Relaxed crystal structures

Ni3Zn (I4/mmm), relaxed in OFR2:
{"group": "I4/mmm", "cell": {"a": 3.553, "c": 6.9}, "sites": [["Ni", "2a", 0, 0, 0], ["Ni", "4d", 0, 0.5, 0.25], ["Zn", "2b", 0, 0, 0.5]]}

FeZn6 (Fm-3m), relaxed in r2SCAN:
{"group": "Fm-3m", "cell": {"a": 7.404}, "sites": [["Fe", "4a", 0, 0, 0], ["Zn", "24d", 0, 0.25, 0.25]]}
